Relaxed point defects in YIr (Pm-3m)

Each is one defect in a periodic cell, named by the atoms that it adds and removes. Nearby atoms may have rearranged, and its site needn't be the most stable one. Unless it was free, the lattice is the bulk crystal's, which may come from another functional.

One Y vacancy (Ir24Y23), relaxed in r2SCAN:
47
Lattice="3.4323 6.8645 -6.774 -3.4323 6.8645 6.774 3.4323 0 13.548" pbc="T T T"
Y 3.429 6.865 -3.609
Ir 1.712 5.147 -1.704
Ir 1.712 8.582 -1.704
Y 3.427 6.865 -0.057
Y 0 3.263 0
Y 0 6.865 0
Y 0 10.466 0
Ir 1.708 5.14 1.667
Ir 1.708 8.589 1.667
Y 0.009 3.427 3.381
Y 3.432 3.432 3.387
Y 0.004 6.865 3.38
Y 3.42 6.865 3.375
Y 0.009 10.303 3.381
Ir -1.647 5.092 5.041
Ir -1.647 8.637 5.041
Ir 1.712 1.689 5.063
Ir 5.08 5.104 5.051
Ir 1.716 5.171 5.102
Ir 1.716 8.558 5.102
Ir 5.08 8.625 5.051
Ir 1.712 12.04 5.063
Y 0.011 3.42 6.768
Y 3.421 3.42 6.78
Y -0.12 6.865 6.773
Y 3.552 6.865 6.775
Y 0.011 10.309 6.768
Y 3.421 10.309 6.78
Ir 1.716 5.171 8.447
Ir 1.716 8.558 8.447
Ir 1.72 1.689 8.486
Ir -1.649 5.104 8.497
Ir 5.079 5.092 8.507
Ir -1.649 8.625 8.497
Ir 5.079 8.637 8.507
Ir 1.72 12.04 8.486
Y 0 3.432 10.161
Y 3.423 3.427 10.168
Y 0.012 6.865 10.174
Y 3.427 6.865 10.168
Y 3.423 10.303 10.168
Ir 1.724 5.14 11.881
Ir 1.724 8.589 11.881
Y 0.005 6.865 13.605
Ir 1.72 5.147 15.252
Ir 1.72 8.582 15.252
Y 0.003 6.865 17.157
